Relaxed crystal structures

SrRhIO6 (P312), relaxed in r2SCAN+rVV10:
{"group": "P312", "cell": {"a": 5.198, "c": 5.335}, "sites": [["Sr", "1a", 0, 0, 0], ["Rh", "1d", "1/3", "2/3", 0.5], ["I", "1f", "2/3", "1/3", 0.5], ["O", "6l", 0.3772, 0.0166, 0.7008]]}

Ta2O4ICl (Amm2), relaxed in r2SCAN+rVV10:
{"group": "Amm2", "cell": {"a": 3.715, "b": 3.823, "c": 19.591}, "sites": [["Ta", "2a", 0, 0, 0.0725], ["Ta", "2b", 0.5, 0, 0.9281], ["O", "2a", 0, 0, 0.5791], ["O", "2b", 0.5, 0, 0.4168], ["O", "2a", 0, 0, 0.9675], ["O", "2b", 0.5, 0, 0.0329], ["Cl", "2a", 0, 0, 0.8312], ["I", "2b", 0.5, 0, 0.1878]]}

TaO2I (Cmcm), no spin, relaxed in r2SCAN+rVV10:
{"group": "Cmcm", "cell": {"a": 3.853, "b": 22.184, "c": 3.89}, "sites": [["Ta", "4c", 0, 0.0593, 0.25], ["O", "4c", 0, 0.558, 0.25], ["O", "4c", 0, 0.9618, 0.25], ["I", "4c", 0, 0.1791, 0.25]]}

TaWO5I (Cm), relaxed in r2SCAN+rVV10:
{"group": "Cm", "cell": {"a": 18.547, "b": 3.7, "c": 3.862, "beta": 102.7}, "sites": [["Ta", "2a", 0.0764, 0, 0.05], ["W", "2a", 0.4171, 0, 0.9638], ["O", "2a", 0.0772, 0, 0.5627], ["O", "2a", 0.9482, 0, 0.9399], ["O", "2a", 0.5362, 0, 0.0246], ["O", "2a", 0.4258, 0, 0.432], ["O", "2a", 0.3235, 0, 0.818], ["I", "2a", 0.7003, 0, 0.1932]]}

TiTaO4I (Pmm2), relaxed in r2SCAN+rVV10:
{"group": "Pmm2", "cell": {"a": 3.839, "b": 3.689, "c": 8.006}, "sites": [["Ta", "1a", 0, 0, 0.1764], ["Ti", "1c", 0.5, 0, 0.8605], ["O", "1b", 0, 0.5, 0.2277], ["O", "1a", 0, 0, 0.9283], ["O", "1c", 0.5, 0, 0.1048], ["O", "1d", 0.5, 0.5, 0.8207], ["I", "1c", 0.5, 0, 0.479]]}

TiTaO4I (Pm), no spin, relaxed in r2SCAN+rVV10:
{"group": "Pm", "cell": {"a": 3.725, "b": 3.84, "c": 7.954, "beta": 89.62}, "sites": [["Ta", "1a", 0.015, 0, 0.1764], ["Ti", "1b", 0.0554, 0.5, 0.8598], ["O", "1a", 0.5154, 0, 0.2246], ["O", "1a", 0.0177, 0, 0.9272], ["O", "1b", 0.0245, 0.5, 0.1066], ["O", "1b", 0.516, 0.5, 0.8228], ["I", "1b", 0.0023, 0.5, 0.4824]]}

Ta2O4ICl (Amm2), relaxed in r2SCAN:
{"group": "Amm2", "cell": {"a": 3.723, "b": 3.83, "c": 20.245}, "sites": [["Ta", "2a", 0, 0, 0.0697], ["Ta", "2b", 0.5, 0, 0.9299], ["O", "2a", 0, 0, 0.5763], ["O", "2b", 0.5, 0, 0.4194], ["O", "2a", 0, 0, 0.9681], ["O", "2b", 0.5, 0, 0.0314], ["Cl", "2a", 0, 0, 0.8359], ["I", "2b", 0.5, 0, 0.1818]]}
